Relaxed structures from a DFT study of one HF molecule in organosilicate glass (SiCOH) with one methyl group to each Si (modelled as Si22C22O33H66)

They can include metastable forms, forms that only their symmetry keeps from distorting, and reference structures, such as a clean host or a free molecule. Many lattices were held, and may come from another functional. Learned potentials proposed many of the starting structures, and made any amorphous part.

A cell of the film with one added HF (22 C, 1 F, 67 H, 33 O and 22 Si atoms), relaxed in r2SCAN+rVV10:
145
Lattice="12.3945 -0.1529 0.0934 -0.1521 12.0076 0.1371 0.0972 0.1353 11.3159" pbc="T T T"
H 4.638 3.822 0.133
H 4.992 2.093 0.243
H 11.823 2.753 0.302
H 11.329 10.936 0.327
C 5.313 11.12 0.433
H 1.123 0.721 0.494
H 6.276 3.287 0.511
Si 0.063 5.26 0.473
H 4.952 10.088 0.507
Si 7.161 11.189 0.491
H 7.616 1.597 0.612
C 5.218 3.071 0.679
C 5.756 6.728 0.76
H 4.706 6.439 0.9
H 9.185 3.416 1.036
H 9.804 7.225 0.977
H 2.537 1.616 1.054
H 8.434 5.003 1.123
C 9.168 8.109 1.095
C 0.804 8.776 1.137
H 2.435 11.853 1.116
C 1.95 0.705 1.209
O 1.488 5.025 1.237
H 1.255 9.772 1.154
H 6.382 5.978 1.255
H 5.899 7.678 1.288
H 4.882 11.696 1.26
H 12.148 8.728 1.52
H 9.753 8.882 1.601
C 8.852 4.194 1.73
O 11.364 5.498 1.709
H 8.342 7.855 1.767
H 1.3 8.167 1.901
O 7.667 10.803 1.994
H 8.063 3.789 2.368
H 3.955 8.875 2.39
Si 4.768 3.161 2.46
O 3.299 3.819 2.634
H 9.145 1.518 2.749
Si 10.269 4.825 2.713
Si 2.145 4.938 2.706
Si 1.298 0.65 2.93
O 2.782 6.369 3.095
O 4.702 1.686 3.154
O 0.49 2.023 3.22
O 9.98 10.604 3.247
O 0.136 11.404 3.237
O 5.848 4.064 3.274
Si 8.451 11.176 3.36
C 8.598 0.983 3.531
O 10.958 3.607 3.548
C 4.005 8.884 3.484
H 7.576 1.377 3.566
H 11.596 8.077 3.611
O 1.057 4.528 3.83
O 9.827 5.98 3.766
H 4.988 9.275 3.767
H 3.239 9.58 3.845
O 2.508 0.463 4.012
Si -0.002 3.308 4.078
Si 3.734 7.185 4.136
Si 11.349 10.491 4.136
O 5.153 6.4 4.29
Si 3.875 1.198 4.487
H 9.091 1.225 4.479
C 11.819 8.738 4.452
Si 5.959 5.029 4.573
H 0.496 8.816 4.58
O 7.68 10.409 4.577
O 7.508 5.341 4.819
O 8.321 7.861 4.77
Si 8.799 6.321 4.972
H 5.096 11.209 5.059
O 3.453 2.52 5.348
H 11.275 8.351 5.319
C 4.938 0.085 5.485
O 3.018 7.229 5.592
Si 7.971 9.198 5.626
O 11.072 11.278 5.552
H 5.851 0.612 5.787
O 5.367 4.27 5.88
C 12.243 2.757 5.956
H 11.486 1.979 6.095
H 0.802 2.53 6.243
H 0.193 6.221 6.165
H 5.636 8.628 6.161
Si 3.991 3.593 6.448
H 11.963 3.632 6.55
O 9.276 9.586 6.521
H 4.268 11.763 6.527
O 2.869 4.753 6.596
C 9.521 6.068 6.643
C 6.528 8.923 6.723
H 8.755 0.591 6.798
H 9.887 5.045 6.775
Si 2.519 6.322 6.855
H 10.342 6.756 6.86
Si 10.287 10.805 6.901
C 0.711 6.538 7.075
H 3.801 9.684 7.205
H 0.464 7.591 7.253
H 6.29 9.815 7.312
H 8.753 6.233 7.408
H 6.753 8.122 7.434
C 9.484 0.188 7.51
H 10.123 1.013 7.843
H 0.323 5.963 7.922
O 11.396 10.224 7.94
C 4.275 2.708 8.044
H 2.198 9.775 7.952
H 3.597 1.849 8.105
H 5.301 2.336 8.122
H 6.404 5.657 8.245
O 3.365 6.81 8.16
C 3.269 9.68 8.159
H 8.775 11.825 8.517
H 3.582 10.557 8.736
H 4.08 3.342 8.912
Si 3.6 8.129 9.093
C 6.193 5.47 9.305
H 5.198 5.023 9.354
Si 11.362 9.795 9.509
O 5.131 8.094 9.644
H 6.923 4.741 9.672
O 0.262 9.005 9.661
O 9.984 8.97 9.769
H 8.836 6.358 9.909
F 9.434 5.618 9.995
H 0.481 3.608 10.146
O 7.756 7.651 10.062
H 7.76 1.304 10.214
Si 6.22 7.043 10.268
H -0.034 12.008 10.262
H 11.164 3.912 10.372
O 2.603 8.024 10.377
H 10.599 11.966 10.354
C 11.441 11.302 10.572
O 0.355 6.652 10.786
Si 1.036 8.13 10.797
Si 8.708 8.81 10.758
O 7.871 10.201 10.781
H 5.029 11.668 10.807
C 12.082 3.735 10.941
C 8.072 0.985 11.214
H 9.167 1.001 11.251

A cell of the film with one added HF (22 C, 1 F, 67 H, 33 O and 22 Si atoms), relaxed in r2SCAN+rVV10:
145
Lattice="12.3945 -0.1529 0.0934 -0.1521 12.0076 0.1371 0.0972 0.1353 11.3159" pbc="T T T"
H 9.35 1.02 0.104
H 4.732 3.925 0.126
H 5.108 2.199 0.209
C 5.507 11.436 0.226
H 3.13 8.621 0.338
H 5.078 10.432 0.289
H 11.237 10.832 0.302
H 1.229 0.588 0.43
Si 7.339 11.388 0.41
H 11.868 2.688 0.506
H 6.365 3.402 0.542
Si 0.051 5.222 0.514
H 7.834 1.773 0.604
C 5.305 3.169 0.672
C 5.651 6.768 0.708
H 4.635 6.376 0.844
H 5.201 0.026 0.885
H 9.593 7.201 0.918
H 2.708 1.389 0.971
C 9.023 8.131 1.018
H 9.142 3.523 1.052
C 0.501 8.68 1.11
F 3.512 9.12 1.066
H 2.46 11.626 1.122
C 2.044 0.539 1.157
H 6.344 6.074 1.194
H 5.687 7.722 1.245
H 0.858 9.712 1.159
O 1.494 5.098 1.256
H 8.368 5.094 1.307
H 11.832 8.512 1.461
H 9.65 8.855 1.547
O 11.347 5.51 1.729
H 8.16 7.94 1.664
C 8.834 4.244 1.816
H 1.04 8.111 1.876
O 7.728 10.916 1.926
Si 4.803 3.208 2.442
H 8.079 3.778 2.454
O 3.308 3.814 2.583
Si 2.176 4.948 2.711
H 9.217 1.544 2.811
Si 10.296 4.814 2.769
Si 1.378 0.607 2.87
O 4.759 1.716 3.099
O 0.599 2.018 3.085
O 2.828 6.363 3.125
O 10.021 10.602 3.213
O 0.181 11.399 3.242
O 5.83 4.124 3.308
H 4.573 9.157 3.295
Si 8.495 11.194 3.32
O 11.021 3.548 3.493
C 8.663 0.987 3.572
H 7.643 1.385 3.613
H 2.844 9.298 3.584
H 11.648 8.071 3.683
O 1.099 4.5 3.834
O 9.905 5.916 3.894
O 2.578 0.458 3.966
Si 0.066 3.24 4.012
C 3.777 8.91 4.002
Si 11.375 10.503 4.126
Si 3.667 7.109 4.308
Si 3.964 1.164 4.425
O 5.156 6.443 4.396
H 9.153 1.193 4.529
C 11.84 8.76 4.508
O 7.688 10.377 4.479
Si 5.962 5.06 4.623
H 0.511 8.855 4.67
O 7.52 5.354 4.848
O 8.379 7.855 4.771
H 5.26 11.205 4.825
H 3.966 9.434 4.941
Si 8.819 6.316 5.035
C 5.066 0.011 5.33
O 3.566 2.441 5.362
H 11.273 8.397 5.371
O 11.073 11.32 5.521
Si 7.973 9.21 5.574
H 5.96 0.542 5.677
O 2.913 6.843 5.719
H 11.72 1.67 5.926
C 12.305 2.592 5.863
O 5.384 4.28 5.923
H 0.9 2.556 6.197
H 0.125 5.804 6.185
H 5.692 8.483 6.154
H 4.412 11.589 6.34
Si 4.128 3.431 6.525
H 11.814 3.364 6.462
O 9.25 9.654 6.481
C 9.478 6.102 6.739
C 6.537 8.933 6.681
H 8.783 0.674 6.786
O 2.927 4.452 6.912
H 9.784 5.067 6.921
H 10.336 6.75 6.932
Si 10.277 10.852 6.865
Si 2.416 5.993 7.007
C 0.59 6.098 7.131
H 3.698 9.549 7.174
H 6.206 9.863 7.152
H 0.299 7.134 7.34
C 9.511 0.252 7.487
H 8.71 6.358 7.479
H 6.838 8.259 7.489
H 5.47 1.763 7.729
H 1.991 9.489 7.655
H 10.174 1.059 7.814
H 0.189 5.477 7.938
O 11.37 10.233 7.899
C 4.642 2.432 7.986
C 3.019 9.516 8.029
H 6.339 5.779 8.183
H 3.804 1.81 8.32
O 3.116 6.648 8.327
H 8.806 11.894 8.499
H 3.146 10.441 8.603
H 4.962 3.051 8.826
Si 3.403 8.056 9.078
C 6.141 5.578 9.242
H 5.163 5.092 9.295
Si 11.294 9.742 9.445
H 6.9 4.875 9.602
O 4.929 8.111 9.6
O 0.164 8.897 9.567
O 9.927 8.9 9.679
O 7.532 7.906 9.991
H 8.183 1.501 10.22
Si 6.107 7.146 10.22
H 0.516 3.472 10.316
H -0.026 11.87 10.292
H 10.614 11.923 10.314
H 11.186 3.721 10.5
O 2.472 8.064 10.451
C 11.411 11.213 10.553
H 5.314 12.001 10.575
O 0.278 6.545 10.726
Si 8.634 8.886 10.669
O 8.061 10.41 10.702
Si 0.854 8.065 10.774
C 12.105 3.624 11.087
C 8.366 1.165 11.247

A cell of the film with one added HF (22 C, 1 F, 67 H, 33 O and 22 Si atoms), relaxed in r2SCAN+rVV10:
145
Lattice="12.3945 -0.1529 0.0934 -0.1521 12.0076 0.1371 0.0972 0.1353 11.3159" pbc="T T T"
H 4.607 3.734 0.101
H 5.109 2.053 0.283
H 5.103 10.095 0.317
H 11.41 10.884 0.301
C 5.424 11.142 0.281
H 1.012 0.874 0.433
H 11.661 2.745 0.439
H 6.284 3.359 0.52
Si 7.262 11.262 0.478
Si -0.063 5.247 0.581
H 7.677 1.675 0.669
C 5.245 3.061 0.683
C 5.842 6.644 0.821
H 2.492 0.01 0.881
H 1.759 9.635 0.911
H 2.42 1.78 0.988
H 4.804 6.324 0.976
H 9.788 7.206 0.992
C 1.109 8.76 1.023
C 1.849 0.858 1.136
C 9.217 8.134 1.088
H 4.915 11.685 1.087
H 9.198 3.393 1.263
O 1.398 5.031 1.259
H 8.438 4.986 1.27
H 6.491 5.89 1.275
H 5.982 7.578 1.381
H 0.144 9.116 1.395
H 9.869 8.879 1.555
H 8.394 7.962 1.79
H 1.546 8.108 1.786
C 8.839 4.196 1.914
O 11.31 5.516 1.864
O 7.636 10.863 2.018
H 4.151 8.829 2.323
Si 4.755 3.17 2.452
H 8.025 3.811 2.531
O 3.24 3.741 2.562
Si 2.145 4.914 2.68
H 9.147 1.554 2.795
Si 1.229 0.75 2.866
Si 10.23 4.881 2.902
O 2.887 6.319 2.97
O 4.734 1.715 3.193
O 0.4 2.101 3.218
O 0.086 11.482 3.154
O 5.769 4.145 3.272
O 9.943 10.635 3.274
C 4.067 8.858 3.414
Si 8.42 11.219 3.387
H 11.688 8.158 3.462
C 8.589 1.024 3.572
H 7.571 1.432 3.604
H 3.27 9.564 3.669
O 10.944 3.722 3.795
H 5.013 9.25 3.805
O 2.454 0.549 3.922
O 1.098 4.566 3.865
O 9.77 6.085 3.885
Si 3.713 7.181 4.08
Si 11.35 10.534 4.095
Si 0.025 3.365 4.168
C 11.853 8.779 4.346
Si 3.823 1.227 4.47
H 9.081 1.255 4.522
O 5.095 6.404 4.456
H 0.518 8.865 4.527
Si 5.92 5.025 4.626
O 7.638 10.459 4.601
O 7.472 5.338 4.865
O 8.154 7.891 4.883
H 5.034 11.23 4.992
Si 8.706 6.377 5.076
H 11.272 8.333 5.16
O 3.401 2.537 5.351
O 2.797 7.261 5.415
C 4.787 0.031 5.472
O 11.134 11.285 5.541
Si 7.922 9.283 5.689
H 5.641 0.525 5.949
O 5.39 4.179 5.902
C 12.385 2.747 6.035
H 11.609 1.99 6.188
H 0.95 2.471 6.244
H 0.179 6.178 6.419
H 5.584 8.882 6.364
H 4.01 11.6 6.392
Si 3.968 3.594 6.458
O 2.924 4.832 6.541
O 9.297 9.627 6.492
H 12.173 3.605 6.68
C 9.453 6.139 6.741
H 8.86 0.641 6.831
Si 2.554 6.397 6.777
H 9.84 5.12 6.851
H 10.276 6.839 6.915
C 6.52 9.149 6.865
Si 10.344 10.811 6.886
C 0.789 6.556 7.247
H 0.508 7.601 7.415
H 6.371 10.091 7.403
C 9.583 0.205 7.529
H 8.717 6.308 7.536
H 6.734 8.38 7.615
H 10.248 1.004 7.872
O 3.589 7.027 7.874
H 2.342 9.863 7.929
O 11.442 10.182 7.911
H 3.462 1.897 8.137
H 5.188 2.295 8.147
C 4.182 2.719 8.065
H 0.538 5.988 8.149
H 4.072 10.255 8.07
H 6.404 5.756 8.242
H 8.873 11.839 8.534
C 3.214 9.821 8.589
H 4.012 3.381 8.915
Si 3.61 8.098 9.092
C 6.262 5.516 9.302
H 5.308 4.99 9.389
Si 11.395 9.752 9.48
H 3.003 10.445 9.466
H 7.06 4.829 9.604
O 0.298 8.954 9.633
O 10.032 8.912 9.742
O 5.053 8.05 9.81
F 2.766 4.947 9.975
H 2.622 5.883 10.12
O 7.681 7.81 10.092
O 2.472 7.537 10.162
H 0.018 11.96 10.218
H 7.921 1.411 10.269
H 0.291 3.604 10.261
Si 6.253 7.051 10.33
H 10.647 11.916 10.355
H 10.972 3.893 10.522
C 11.497 11.254 10.546
H 5.188 11.689 10.637
Si 1.004 8.009 10.744
Si 8.753 8.839 10.749
O 8.092 10.329 10.797
O 0.134 6.648 10.882
C 11.904 3.726 11.072
C 8.178 1.078 11.281
H 9.27 1.093 11.376

A cell of the film (22 C, 66 H, 33 O and 22 Si atoms), relaxed in r2SCAN+rVV10:
143
Lattice="12.3945 -0.1529 0.0934 -0.1521 12.0076 0.1371 0.0972 0.1353 11.3159" pbc="T T T"
H 4.563 3.759 0.131
H 5.044 2.063 0.272
H 11.354 10.882 0.328
C 5.401 11.116 0.325
H 11.813 2.733 0.38
H 5.068 10.073 0.374
H 1.12 0.721 0.478
H 6.241 3.352 0.495
Si 0.05 5.248 0.509
Si 7.243 11.234 0.48
H 7.632 1.649 0.668
C 5.204 3.064 0.684
C 5.739 6.685 0.732
H 4.698 6.356 0.844
H 2.535 1.615 1.042
H 9.775 7.205 0.981
H 9.18 3.437 1.065
H 8.456 5.049 1.138
C 9.158 8.103 1.081
C 0.802 8.747 1.127
H 1.27 9.736 1.135
H 4.913 11.669 1.136
H 2.432 11.852 1.099
C 1.947 0.704 1.194
O 1.49 5.016 1.236
H 6.38 5.956 1.238
H 5.835 7.636 1.271
H 12.149 8.718 1.513
H 9.756 8.863 1.594
C 8.851 4.228 1.746
H 8.316 7.874 1.742
O 11.37 5.497 1.759
H 1.291 8.135 1.892
O 7.66 10.831 2.006
H 3.966 8.858 2.349
H 8.038 3.839 2.365
Si 4.768 3.158 2.47
O 3.296 3.81 2.652
Si 2.143 4.93 2.711
H 9.156 1.531 2.783
Si 10.265 4.83 2.757
Si 1.295 0.643 2.915
O 2.771 6.365 3.094
O 4.712 1.683 3.166
O 0.481 2.014 3.208
O 0.135 11.396 3.223
O 5.848 4.069 3.28
O 9.976 10.611 3.255
C 4.012 8.882 3.442
Si 8.449 11.187 3.373
C 8.604 0.992 3.559
H 7.582 1.391 3.592
O 10.943 3.592 3.571
H 11.604 8.081 3.601
H 4.997 9.27 3.724
O 1.041 4.519 3.82
O 9.825 5.972 3.821
H 3.249 9.588 3.792
O 2.507 0.456 3.993
Si -0.007 3.292 4.079
Si 3.726 7.197 4.12
Si 11.349 10.492 4.133
O 5.137 6.401 4.299
C 11.815 8.738 4.449
Si 3.875 1.178 4.485
H 9.093 1.226 4.51
Si 5.944 5.031 4.582
H 0.488 8.815 4.592
O 7.675 10.414 4.584
O 7.49 5.346 4.846
O 8.31 7.866 4.8
Si 8.78 6.326 5.012
H 5.093 11.182 5.049
H 11.256 8.348 5.305
O 3.448 2.485 5.362
C 4.922 0.049 5.481
O 2.997 7.272 5.57
Si 7.967 9.213 5.643
O 11.089 11.281 5.551
H 5.828 0.572 5.811
O 5.343 4.263 5.881
C 12.256 2.735 5.956
H 11.5 1.957 6.099
H 0.148 6.237 6.093
H 0.818 2.506 6.233
H 5.645 8.616 6.187
Si 3.949 3.607 6.428
O 2.816 4.766 6.471
O 9.28 9.605 6.524
H 4.232 11.712 6.507
H 11.983 3.611 6.552
C 9.496 6.078 6.688
C 6.526 8.949 6.744
H 8.796 0.615 6.824
H 9.833 5.044 6.824
Si 2.475 6.325 6.795
H 10.343 6.743 6.877
Si 10.308 10.809 6.904
C 0.667 6.54 7.009
H 0.417 7.588 7.21
H 3.779 9.64 7.221
H 6.265 9.855 7.3
C 9.526 0.199 7.528
H 8.745 6.288 7.458
H 6.765 8.181 7.486
H 0.284 5.945 7.845
H 10.179 1.012 7.86
H 2.155 9.704 7.927
O 11.417 10.211 7.933
C 4.165 2.813 8.079
O 3.307 6.746 8.129
H 3.477 1.965 8.168
H 5.183 2.441 8.226
H 6.444 5.655 8.221
C 3.221 9.614 8.16
H 8.821 11.836 8.536
H 3.51 10.485 8.759
H 3.937 3.507 8.892
Si 3.558 8.053 9.077
C 6.334 5.461 9.295
H 5.428 4.866 9.422
Si 11.377 9.762 9.497
H 7.187 4.853 9.617
O 5.084 8.012 9.61
O 0.281 8.974 9.642
O 10.019 8.909 9.748
O 7.679 7.788 10.053
H 0.416 3.581 10.184
Si 6.239 7.043 10.248
H 7.871 1.386 10.266
H -0.039 11.983 10.258
O 2.578 7.928 10.374
H 10.589 11.909 10.38
H 11.102 3.86 10.464
C 11.448 11.26 10.575
Si 8.728 8.821 10.734
H 5.149 11.661 10.686
O 0.297 6.625 10.796
Si 1.019 8.088 10.791
O 8.053 10.306 10.781
C 12.042 3.71 11.006
C 8.137 1.057 11.276
H 9.229 1.087 11.366

A cell of the film with one added HF (22 C, 1 F, 67 H, 33 O and 22 Si atoms), relaxed in r2SCAN+rVV10:
145
Lattice="11.8319 -0.1017 0.5703 -0.1065 12.2159 -0.0664 0.5727 -0.072 11.2829" pbc="T T T"
H 1.61 7.725 0.239
H 5.962 5.231 0.321
Si 1.695 0.93 0.419
H 2.602 6.27 0.473
O 5.18 1.798 0.678
H 8.285 4.324 0.848
O 11.588 5.093 0.832
H 4.767 6.423 0.832
O 1.215 11.629 0.807
H 11.247 1.676 0.853
C 1.892 6.949 0.955
C 5.322 5.536 1.153
Si 7.283 11.19 1.175
H 9.732 11.411 1.344
H 4.603 4.734 1.356
O 7.198 9.586 1.434
Si 0.419 6.005 1.515
H 9.017 0.749 1.664
O 2.096 1.806 1.735
Si 8.208 8.336 1.669
H 3.315 9.625 1.714
H 2.402 7.417 1.801
O 0.067 9.475 1.782
C 8.864 11.892 1.806
O 5.996 11.897 1.913
Si 5.611 1.223 2.127
Si 1.116 10.669 2.12
O 7.399 7.092 2.279
H 9.731 3.452 2.531
O 0.859 4.918 2.643
Si 6.309 5.954 2.644
C 2.797 10.064 2.573
O 6.822 2.103 2.705
O 11.128 6.879 2.74
O 9.343 8.803 2.726
H 3.416 10.894 2.936
H 8.947 11.75 2.889
O 4.317 1.305 3.113
Si 2.842 1.991 3.151
Si 10.858 8.42 3.183
O 7.077 4.682 3.274
H 2.753 9.316 3.373
O 0.468 11.51 3.362
C 9.391 3.085 3.504
O 2.978 3.57 3.487
H 5.74 9.697 3.549
H 9.756 2.06 3.623
Si 7.552 3.185 3.696
O 5.352 6.564 3.813
Si 1.881 4.727 3.885
O 2.745 6.096 4.109
O 1.968 1.332 4.332
H 9.878 3.708 4.265
H 6.936 8.726 4.419
C 6.225 9.551 4.517
H 0.263 8.73 4.744
H 6.788 10.463 4.747
Si 0.97 0.117 4.77
Si 4.133 6.49 4.862
C 11.046 8.629 5
H 10.601 9.572 5.334
C 7.017 2.803 5.428
C 0.934 4.297 5.403
O 3.925 8.028 5.426
H 10.69 1.303 5.494
H 5.931 2.673 5.482
H 10.55 7.815 5.537
O 1.663 11.389 5.749
H 7.475 1.867 5.773
H 12.029 3.415 5.761
H 0.407 5.181 5.78
Si 5 9.232 5.836
H 4.027 1.311 5.932
H 4.481 4.308 5.95
H 7.303 3.59 6.133
O 4.123 10.545 6.123
C 11.286 0.664 6.152
H 1.59 3.93 6.199
H 8.322 7.615 6.227
C 4.438 5.352 6.278
H 2.528 8.01 6.252
H 7.383 6.13 6.378
H 9.148 6.053 6.369
H 10.545 12.051 6.418
C 8.289 6.638 6.72
H 5.372 5.581 6.799
F 1.74 7.865 6.782
Si 2.944 11.467 6.775
C 3.716 0.976 6.925
H 11.553 1.25 7.038
H 3.624 5.443 7.007
H 7.249 11.529 7.119
O 5.761 8.747 7.182
H 2.978 1.689 7.312
H 9.606 3.2 7.45
H 4.592 0.995 7.581
H 8.462 10.517 7.921
C 7.873 11.437 8.015
H 8.671 0.068 8.101
H 1.695 5.725 8.073
H 8.239 2.427 8.273
H 2.033 9.786 8.312
C 9.25 2.822 8.416
C 2.452 10.792 8.418
Si 8.349 6.824 8.554
H 9.899 1.989 8.708
H 4.46 3.067 8.696
H 1.808 4.112 8.815
Si 5.787 8.566 8.8
O 9.717 7.609 8.947
H 3.376 7.99 8.944
H 1.692 11.423 8.888
C 1.73 5.184 9.024
O 7.105 7.687 9.138
H 3.308 10.754 9.1
H 11.516 9.962 9.197
O 8.303 5.367 9.281
H 4.442 6.614 9.288
C 4.309 7.692 9.43
H 5.937 3.567 9.535
O 5.904 10.029 9.506
Si 6.817 11.377 9.522
O 5.932 0.452 9.633
H 2.631 5.498 9.554
C 4.942 3.128 9.675
Si 9.279 4.128 9.725
O 10.809 4.679 9.851
C 11.02 9.814 10.161
H 10.155 10.485 10.204
H 4.365 3.824 10.294
Si 10.487 8.065 10.309
Si 5.045 1.492 10.511
H 1.059 2.635 10.518
Si 12.036 5.47 10.542
O 11.767 7.08 10.518
H 4.205 7.876 10.502
H 12.325 0.926 10.577
O 3.572 0.83 10.727
C 0.825 1.625 10.863
O 7.745 11.393 10.857
H 11.724 10.093 10.953
H 7.721 3.117 11.382
C 8.753 3.477 11.364
H 9.4 2.639 11.649
O 9.46 7.827 11.555

A cell of the film with one added HF (22 C, 1 F, 67 H, 33 O and 22 Si atoms), relaxed in r2SCAN+rVV10:
145
Lattice="11.8319 -0.1017 0.5703 -0.1065 12.2159 -0.0664 0.5727 -0.072 11.2829" pbc="T T T"
H 5.974 5.23 0.316
H 1.63 7.685 0.287
Si 1.682 0.932 0.376
H 2.581 6.207 0.541
O 5.136 1.833 0.649
O 1.213 11.624 0.749
H 11.213 1.622 0.806
H 8.259 4.062 0.797
O 11.568 5.076 0.912
H 4.698 6.304 0.894
C 1.889 6.911 1.014
Si 7.268 11.229 1.126
C 5.331 5.457 1.172
O 7.159 9.622 1.347
H 9.717 11.436 1.343
H 4.685 4.594 1.365
Si 0.397 6.005 1.59
Si 8.124 8.35 1.623
H 8.999 0.764 1.713
O 2.083 1.801 1.696
O 0.04 9.492 1.723
H 3.287 9.582 1.66
C 8.841 11.9 1.806
H 2.412 7.377 1.853
O 5.973 11.925 1.854
Si 5.587 1.247 2.088
Si 1.111 10.667 2.065
O 7.275 7.172 2.289
C 2.784 10.044 2.517
H 9.796 3.154 2.621
Si 6.331 5.902 2.646
O 9.31 8.819 2.617
O 6.801 2.126 2.659
O 0.806 4.939 2.745
O 11.107 6.909 2.769
H 3.418 10.874 2.854
H 8.902 11.713 2.884
O 4.301 1.312 3.081
Si 2.828 2 3.113
O 7.299 4.695 3.12
Si 10.813 8.464 3.132
H 2.743 9.316 3.335
O 0.471 11.523 3.301
O 2.969 3.577 3.442
C 9.384 2.9 3.605
Si 7.556 3.181 3.661
H 6.058 9.856 3.667
H 9.651 1.863 3.826
Si 1.892 4.722 3.932
O 5.397 6.308 3.905
O 2.754 6.09 4.146
O 1.959 1.338 4.297
H 9.887 3.548 4.333
H 7.053 8.629 4.46
C 6.46 9.532 4.632
Si 1.018 0.078 4.726
Si 4.137 6.513 4.901
C 10.925 8.764 4.94
H 7.13 10.318 4.999
H 0.31 3.402 5.235
H 10.469 9.725 5.199
H 5.729 3.02 5.284
C 6.82 2.951 5.346
O 4.046 8.099 5.255
H 11.96 8.769 5.299
C 1.013 4.208 5.462
H 10.405 7.974 5.486
H 10.732 1.224 5.641
O 1.783 11.313 5.611
H 7.063 1.96 5.748
Si 5.09 9.227 5.811
H 0.457 5.052 5.885
H 3.968 1.383 5.981
H 7.17 3.701 6.062
O 4.29 10.606 6.056
C 11.372 0.557 6.224
H 1.707 3.839 6.224
H 4.295 4.44 6.238
H 8.306 7.608 6.24
C 4.345 5.515 6.44
H 7.402 6.106 6.417
H 9.171 6.065 6.373
H 10.661 11.92 6.485
C 8.306 6.633 6.737
Si 3.024 11.419 6.684
C 3.672 0.962 6.946
H 5.304 5.717 6.929
H 11.691 1.101 7.12
H 7.242 11.647 7.08
H 3.554 5.758 7.155
O 5.689 8.681 7.224
H 9.697 3.483 7.327
H 2.883 1.595 7.371
F 11.795 6.945 7.44
H 4.54 0.999 7.612
H 8.464 10.62 7.852
H 8.324 2.591 8.01
H 11.027 7.198 7.964
C 7.876 11.539 7.968
H 8.675 0.169 8.06
H 1.591 5.649 8.108
H 2.114 9.629 8.109
C 9.322 2.986 8.229
C 2.487 10.647 8.275
H 9.982 2.138 8.437
Si 8.37 6.836 8.566
H 4.407 3.11 8.673
H 1.68 11.227 8.736
Si 5.829 8.602 8.835
O 9.813 7.565 8.928
H 1.872 4.129 8.973
H 3.308 10.613 8.998
C 1.715 5.204 9.1
O 7.212 7.801 9.142
O 8.302 5.406 9.332
H 3.464 8.017 9.258
H 11.517 9.945 9.293
H 5.882 3.619 9.51
H 4.554 6.631 9.477
O 5.931 10.1 9.461
Si 6.829 11.456 9.479
O 5.932 0.518 9.597
H 2.607 5.631 9.562
C 4.444 7.709 9.633
C 4.892 3.171 9.651
Si 9.285 4.131 9.681
H 0.5 1.035 9.948
O 10.794 4.699 9.918
C 10.981 9.801 10.236
H 10.109 10.465 10.234
H 4.311 3.858 10.277
Si 10.47 8.047 10.375
Si 5.015 1.531 10.475
H 1.012 2.642 10.514
Si 12.025 5.462 10.629
O 11.749 7.08 10.624
O 3.552 0.84 10.673
H 4.464 7.895 10.71
C 0.802 1.616 10.827
O 7.765 11.469 10.81
H 11.65 10.092 11.053
H 7.686 2.972 11.198
C 8.724 3.311 11.227
H 9.353 2.433 11.419
O 9.339 7.768 11.506
